Relaxed structures: amorphous Si66Al34 oxynitride with 33% N

A learned potential made each cell by melting and quenching, and DFT then relaxed it at 0 K.

A cell of the glass, with its volume free (Al13N21O42Si27), relaxed in r2SCAN+rVV10:
103
Lattice="10.6973 0 0 0 10.6973 0 0 0 10.6973" pbc="T T T"
O 7.406 8.662 0.096
Si 0.167 5.049 0.2
O 6.34 6.033 0.47
O 9.92 8.889 0.49
N 2.922 2.514 0.566
N 9.163 5.144 0.762
Si 0.31 7.721 0.762
Al 3.485 0.795 0.964
Si 5.095 5.136 1.213
O 1.721 8.244 1.223
O 5.219 0.978 1.361
O 0.951 4.276 1.357
Si 2.352 3.523 1.771
O 3.358 4.846 1.944
N 2.137 0.327 2.107
O 5.892 3.993 2.141
O 10.36 6.795 2.153
O 7.429 10.169 2.169
Si 8.862 5.799 2.301
Si 6.36 0.691 2.401
N 4.942 6.4 2.501
Al 2.108 9.328 2.472
N 7.836 7.131 2.609
O 10.474 1.724 2.692
O 7.395 2.006 2.744
Si 1.275 1.277 3.148
Si 7.765 8.853 3.104
N 2.178 2.743 3.272
Si 6.788 3.51 3.379
N 8.42 4.332 3.397
Si 6.286 6.918 3.367
O 3.645 8.986 3.355
Al 9.113 2.357 3.479
Si 3.664 5.797 3.458
O 2.182 6.506 3.675
Al 0.442 7.086 3.74
O 5.536 0.347 3.79
O 1.154 8.678 3.833
N 6.268 8.533 3.899
O 8.988 9.297 4.026
Si 4.957 9.576 4.169
O 3.917 4.426 4.321
O 6.631 5.912 4.64
O 1.176 0.611 4.681
Si 2.653 3.461 4.714
Al 2.803 8.009 4.667
N 10.101 6.21 4.902
N 6.348 3.028 4.964
O 4.118 6.799 5.02
N 8.957 1.617 5.146
O 1.426 4.368 5.186
Al 8.487 5.204 5.179
Al 8.928 10.463 5.309
N 4.474 9.44 5.759
Si 0.246 5.166 5.935
N 3.403 2.618 5.978
Al 5.468 6.152 6.008
Si 1.157 10.326 5.98
Al 7.32 1.701 6.131
Si 5.043 3.231 6.083
O 9.708 4.033 6.104
O 2.053 8.842 6.071
O 7.293 10.488 6.18
N 10.268 10.151 6.502
Al 9.885 2.324 6.666
Al 6.005 9.418 6.749
O 5.068 4.675 6.82
O 7.76 5.514 6.781
O 6.256 7.604 6.944
O 5.723 1.936 7.049
O 8.882 7.889 6.994
N 2.298 0.264 7.104
Si 3.346 9.607 7.056
Si 2.52 1.937 7.33
N 0.924 2.611 7.48
N 0.839 5.574 7.492
Si 7.704 6.923 7.491
O 8.448 1.914 7.694
Si 9.821 9.042 7.691
N 4.82 10.16 8.111
O 3.106 8.428 8.344
Si 5.082 1.179 8.421
Si 0.909 4.075 8.365
O 0.421 8.477 8.39
Al 1.189 6.99 8.604
N 3.692 2.147 8.664
O 8.779 9.59 8.802
O 7.56 6.75 9.084
O 2.252 4.274 9.287
Al 7.884 1.585 9.386
Si 4.188 9.157 9.428
O 6.244 1.101 9.463
N 10.322 4.071 9.542
O 5.158 7.93 9.83
Si 3.469 3.349 9.917
O 7.599 3.247 9.954
Si 8.78 4.206 10.158
N 0.653 6.539 10.308
Si 6.602 7.346 10.284
Si 8.676 9.653 10.434
O 4.596 4.426 10.459
O 8.621 0.555 10.613
O 3.611 10.094 10.556

A cell of the glass, with its volume free (Al14N20O41Si25), relaxed in r2SCAN+rVV10:
100
Lattice="10.588 0 0 0 10.588 0 0 0 10.588" pbc="T T T"
Al 5.254 1.968 0.109
N 1.21 3.422 0.149
O 2.036 6.222 0.247
Si 2.714 10.393 0.158
O 4.726 6.813 0.375
O 5.594 3.652 0.576
Si 8.782 6.585 0.551
Si 3.196 7.218 0.749
O 7.395 5.658 0.804
O 9.888 5.647 1.276
O 8.405 7.871 1.463
Al 9.745 1.907 1.731
Si 1.603 3.487 1.813
N 2.177 10.376 1.759
O 3.203 3.16 1.896
O 8.416 3.035 2.153
N 3.173 7.835 2.283
O 9.566 0.319 2.42
N 5.322 1.652 2.48
O 0.607 2.46 2.518
O 1.514 4.976 2.506
Si 0.161 5.903 2.647
Al 1.582 8.731 2.588
N 6.066 8.89 2.555
O 0.441 7.494 2.729
Si 7.535 8.011 2.796
Al 7.025 2.319 2.959
Si 5.712 10.557 3.009
Si 4.052 2.701 3.206
Si 4.52 8.309 3.222
Si 2.799 0.212 3.318
Al 8.216 4.673 3.301
O 7.294 0.554 3.415
O 7.293 6.564 3.581
N 4.245 9.986 3.717
Si 8.832 10.421 3.726
O 8.46 8.87 3.832
O 2.947 1.683 3.922
N 9.82 5.24 3.877
O 1.624 9.888 4.132
N 7.145 3.561 4.243
N 4.406 3.93 4.342
O 4.755 7.174 4.322
O 9.854 0.081 4.989
Al 6.277 6.91 5.108
Si 5.882 3.858 5.274
Al 10.58 4.615 5.338
Al 3.17 4.85 5.377
O 1.66 3.967 5.516
Si 0.588 9.902 5.473
O 0.454 8.323 5.649
O 2.453 6.441 5.675
O 7.455 0.475 5.82
O 6.53 8.483 5.854
O 10.121 3.029 6.025
N 6.238 5.353 6.118
Si 1.204 7.111 6.408
N 5.712 2.554 6.464
Al 1.262 2.639 6.629
O 10.578 6.007 6.572
Si 7.215 9.661 6.646
O 1.154 0.062 6.794
Si 6.853 1.44 7.026
O 3.903 4.264 6.987
N 2.841 1.857 7.144
O 7.978 6.88 7.447
Si 4.286 2.654 7.456
Si 7.167 5.493 7.508
O 6.105 0.043 7.645
Al 9.316 2.977 7.562
O 8.452 9.397 7.618
O 8.575 4.59 7.698
Si 2.381 0.424 7.921
O 1.576 7.769 7.867
N 8.083 1.814 8.089
N 3.543 9.789 8.112
Al 9.728 5.995 8.24
O 0.356 2.542 8.259
Al 4.23 5.279 8.366
N 4.12 7.069 8.422
Si 2.975 8.265 8.512
Al 8.02 8.159 8.753
O 4.83 2.296 8.94
O 0.554 5.195 8.868
N 6.12 5.464 9.004
Al 5.232 10.032 9.078
O 3.14 4.478 9.372
N 6.315 8.537 9.401
Si 5.446 7.132 9.513
N 1.765 0.688 9.58
N 9.175 7.073 9.623
Si 8.127 1.913 9.806
Si 0.613 2.037 9.843
Si 1.692 4.862 9.923
O 7.911 3.55 9.986
O 2.765 8.63 10.276
Si 6.718 4.521 10.446
O 6.841 1.156 10.469
N 9.68 1.621 10.475
O 4.342 0.247 10.557

A cell of the glass, with its volume free (Al13N21O42Si27), relaxed in r2SCAN+rVV10:
103
Lattice="10.7516 0 0 0 10.7516 0 0 0 10.7516" pbc="T T T"
Si 9.611 3.194 0.23
Si 3.801 1.937 0.461
N 0.59 3.404 0.465
N 0.382 6.437 0.515
N 2.451 8.808 0.46
O 4.382 0.367 0.583
O 7.235 9.575 0.647
Si 7.903 8.148 0.769
Si 2.018 3.998 1.374
Si 5.254 7.735 1.429
O 9.323 8.322 1.435
N 8.742 2.778 1.555
O 6.785 7.254 1.587
Al 3.423 9.906 1.724
N 3.012 2.551 1.824
O 4.195 6.566 1.778
Si 0.374 6.256 2.228
O 4.879 9.073 2.185
O 10.401 10.601 2.305
N 1.894 5.378 2.432
Al 9.261 1.249 2.454
Si 10.189 9.02 2.634
O 0.585 7.844 2.75
Al 8.933 3.911 2.897
O 7.849 0.408 3.093
N 9.943 5.421 3.104
Si 3.187 6.32 3.077
N 3.022 0.04 3.266
Si 2.989 1.767 3.379
O 7.407 4.215 3.645
O 9.832 2.441 3.777
O 1.608 2.409 3.919
O 9.197 8.933 3.941
N 3.124 7.824 4.085
O 4.16 2.549 4.238
Si 8.087 10.088 4.229
N 3.881 5.462 4.371
Si 2.685 9.525 4.455
O 1.111 9.651 4.749
Si 0.312 2.489 4.847
Al 10.136 5.525 4.91
O 6.793 9.424 4.874
Si 4.17 3.934 5.121
Si 7.26 4.053 5.198
Si 4.029 6.922 5.268
O 5.612 7.238 5.4
O 8.897 0.134 5.461
O 0.25 4.024 5.555
O 8.149 2.797 5.725
O 0.154 6.747 5.746
N 5.726 4.184 5.836
O 8.386 5.302 5.817
O 3.564 9.795 5.823
Al 10.717 10.311 5.838
N 0.381 1.382 6.081
Si 6.471 8.41 6.073
O 3.005 3.824 6.245
Si 8.221 1.355 6.426
O 6.709 0.91 6.715
O 7.774 7.708 6.749
O 3.542 6.99 6.837
Al 1.455 4.166 6.915
O 10.448 9.061 7.045
Si 8.204 6.227 7.184
O 5.676 9.152 7.258
Si 4.296 10.02 7.258
Al 0.233 7.324 7.357
Al 5.72 4.388 7.612
N 4.328 0.912 7.799
N 9.147 1.336 7.806
Si 0.138 1.605 7.774
O 1.557 5.743 7.783
O 9.573 6.267 8.05
Si 5.93 1.406 8.103
Si 3.12 6.099 8.13
O 7.108 5.502 8.174
O 6.287 2.961 8.329
N 0.912 3.096 8.31
N 0.933 0.327 8.524
N 4.262 4.944 8.517
N 3.369 9.516 8.608
Al 2.701 0.519 8.716
Al 10.63 9.625 8.745
N 0.392 7.906 9.208
Si 8.516 0.734 9.311
N 6.778 0.62 9.394
O 2.924 7.018 9.55
O 9.166 10.03 9.575
Si 1.615 3.217 9.842
Al 9.907 6.477 9.88
Si 3.541 8.547 9.897
O 2.61 1.772 10.034
Al 7.379 5.427 10.013
O 9.428 1.844 10.115
Si 4.473 4.405 10.133
O 8.999 4.655 10.266
O 8.192 7.064 10.263
O 5.074 8.396 10.526
O 4.935 2.859 10.56
N 2.788 4.333 10.584
O 5.796 5.223 10.643
Si 1.366 7.609 10.555
Al 5.947 10.345 10.623

A cell of the glass, with its volume free (Al13N21O42Si27), relaxed in r2SCAN+rVV10:
103
Lattice="10.5837 0 0 0 10.5837 0 0 0 10.5837" pbc="T T T"
Si 4.401 4.258 0.017
O 1.099 4.453 0.046
N 3.425 5.729 0.089
Si 8.476 6.712 0.096
O 6.45 9.798 0.419
O 5.906 4.413 0.62
Al 5.705 8.104 0.582
O 3.706 3.051 0.793
Si 1.853 5.674 0.898
O 9.265 7.8 0.92
N 1.487 7.401 1.071
O 4.11 8.603 1.146
Al 0.091 8.722 1.121
Al 4.163 1.379 1.191
O 8.123 5.515 1.158
N 8.246 1.038 1.338
Si 1.174 1.123 1.652
Si 6.924 0.112 1.842
Si 6.948 4.601 1.804
Si 2.799 8.128 1.816
O 2.688 0.822 1.871
O 6.515 7.592 1.977
N 0.198 10.361 1.954
N 5.508 0.839 2.318
N 0.258 2.402 2.358
Al 9.523 0.99 2.616
N 1.598 5.219 2.555
O 7.28 3.372 2.836
O 6.11 5.398 2.992
O 7.524 9.715 2.987
Si 0.768 3.808 3.139
Si 6.812 6.823 3.321
N 2.645 8.004 3.457
O 8.382 6.536 3.708
O 4.629 3.398 3.863
Si 1.88 6.465 3.885
Al 5.345 0.531 4.122
O 10.165 4.511 4.148
Si 6.217 3.432 4.161
O 8.931 0.807 4.334
O 3.716 10.5 4.284
O 1.674 3.244 4.451
N 0.408 6.971 4.626
O 6.078 7.446 4.575
Al 7.99 9.726 4.641
Al 3.294 4.012 4.718
Si 9.575 6.026 4.68
Si 2.928 9.187 4.736
O 2.978 5.702 4.775
N 6.487 1.886 4.896
O 9.277 8.845 5.3
Si 8.103 1.791 5.357
O 6.696 4.471 5.382
N 1.436 9.504 5.516
N 6.256 9.871 5.536
Si 0.186 8.348 5.696
Al 0.286 3.41 5.761
Si 5.5 8.314 5.779
O 3.894 8.418 5.806
N 8.975 3.121 5.937
N 8.935 5.846 6.314
Si 7.948 4.436 6.435
Al 1.501 0.432 6.535
O 0.344 1.725 6.467
O 3.639 3.681 6.475
O 1.168 4.674 6.615
O 3.093 1.048 6.745
O 8.056 0.951 6.828
Al 6.346 0.423 7.005
O 5.825 7.503 7.138
N 0.081 7.788 7.345
Si 2.516 4.549 7.445
Si 3.656 2.31 7.512
O 5.284 1.871 7.575
Al 9.48 1.985 7.607
Si 9.245 6.908 7.706
O 8.074 8.037 7.919
O 3.221 5.887 7.965
N 7.635 3.997 8.055
O 1.102 10.47 8.187
N 2.462 3.143 8.511
Si 6.525 8.012 8.512
O 6.138 9.799 8.467
N 10.317 3.41 8.578
Al 1.084 8.659 8.556
Al 6.232 3.032 8.696
O 4.844 3.979 9.058
O 2.529 8.03 9.142
N 9.329 0.969 9.214
Si 8.968 4.261 9.156
N 9.185 5.988 9.26
Si 3.539 6.819 9.272
O 5.008 7.588 9.444
Si 0.225 0.342 9.528
Si 1.099 3.202 9.548
N 6.748 1.601 9.69
Si 5.826 0.219 9.817
O 7.114 7.47 10.063
O 0.321 9.375 10.056
O 4.315 0.573 10.151
O 1.08 1.584 10.387
Si 8.294 1.71 10.391
O 8.546 3.358 10.485

A cell of the glass, with its volume free (Al14N20O41Si25), relaxed in r2SCAN+rVV10:
100
Lattice="10.6321 0 0 0 10.6321 0 0 0 10.6321" pbc="T T T"
N 8.156 2.737 0.031
N 6.885 0.2 0.178
Al 0.389 0.813 0.223
Al 4.332 5.218 0.155
Si 1.398 6.222 0.24
N 5.675 7.904 0.377
O 0.082 2.498 0.549
O 3.054 6.41 0.466
Si 3.926 2.627 0.828
Si 8.283 9.976 0.826
Si 2.99 10.623 0.787
O 5.537 2.4 0.851
Al 3.79 7.996 0.859
Si 5.92 9.652 0.927
Si 9.315 2.931 1.248
O 8.899 6.87 1.266
N 9.736 10.513 1.277
O 5.501 5.068 1.433
O 4.464 10.124 1.417
N 1.589 0.215 1.577
O 9.256 4.482 1.696
O 0.789 5.808 1.679
Al 7.231 7.354 1.9
N 7.128 9.242 2.142
N 3.484 3.492 2.247
Si 9.875 5.828 2.266
O 3.302 8.136 2.439
Si 0.276 10.235 2.49
O 8.969 2.174 2.64
Si 4.967 4.324 2.832
O 0.653 8.663 2.838
Al 2.161 3.585 3.478
O 7.189 6.768 3.492
Si 2.152 8.385 3.513
O 0.626 2.971 3.587
O 5.703 3.119 3.611
O 6.731 0.782 3.746
O 4.631 5.53 3.806
Si 6.786 9.8 3.836
N 10.524 0.371 3.948
Si 9.973 1.975 3.914
N 9.768 6.166 3.908
O 5.259 9.331 4.237
N 2.031 7.006 4.436
N 2.445 9.796 4.446
Si 5.846 1.842 4.615
Si 8.167 6.085 4.618
O 7.651 4.606 4.844
O 7.896 9.299 4.835
O 4.394 1.078 4.896
Al 3.507 6.154 4.905
O 2.573 4.437 5.032
Si 4.003 10.109 4.997
Al 0.366 6.893 5.078
Al 0.795 10.122 5.249
O 9.275 2.366 5.297
O 10.58 8.553 5.649
Al 8.055 3.392 5.98
N 6.532 2.259 6.109
Al 8.829 8.624 6.101
N 8.372 6.831 6.203
O 0.809 3.179 6.419
Si 1.757 4.449 6.462
O 3.955 9.498 6.522
O 0.83 5.808 6.64
N 4.091 6.631 6.626
O 0.574 0.441 6.795
Si 3.675 8.155 7.379
Si 0.433 2.022 7.469
Si 5.655 2.585 7.486
O 5.461 4.237 7.475
O 2.902 4.464 7.645
O 9.003 9.534 7.581
N 8.404 4.305 7.653
Si 4.325 5.329 7.656
Si 8.334 5.998 7.701
O 4.23 1.944 7.796
N 2.106 8.002 8.141
Si 10.04 10.612 8.095
N 9.571 1.632 8.19
Al 0.826 6.549 8.326
O 4.902 8.39 8.504
O 1.487 2.226 8.634
O 9.625 6.662 8.635
O 7.163 6.729 8.744
O 6.601 2.25 8.854
Al 8.45 2.925 8.851
Al 3.113 2.381 9.025
O 4.785 5.957 9.216
Si 5.806 7.356 9.318
N 0.507 10.252 9.358
Si 1.494 8.886 9.483
O 1.233 5.314 9.555
O 3.721 3.722 10.172
Al 9.466 7.523 10.255
O 8.33 8.795 10.341
N 0.663 7.683 10.376
O 2.884 9.212 10.441
Si 6.741 1.883 10.536
N 3.291 1.365 10.561
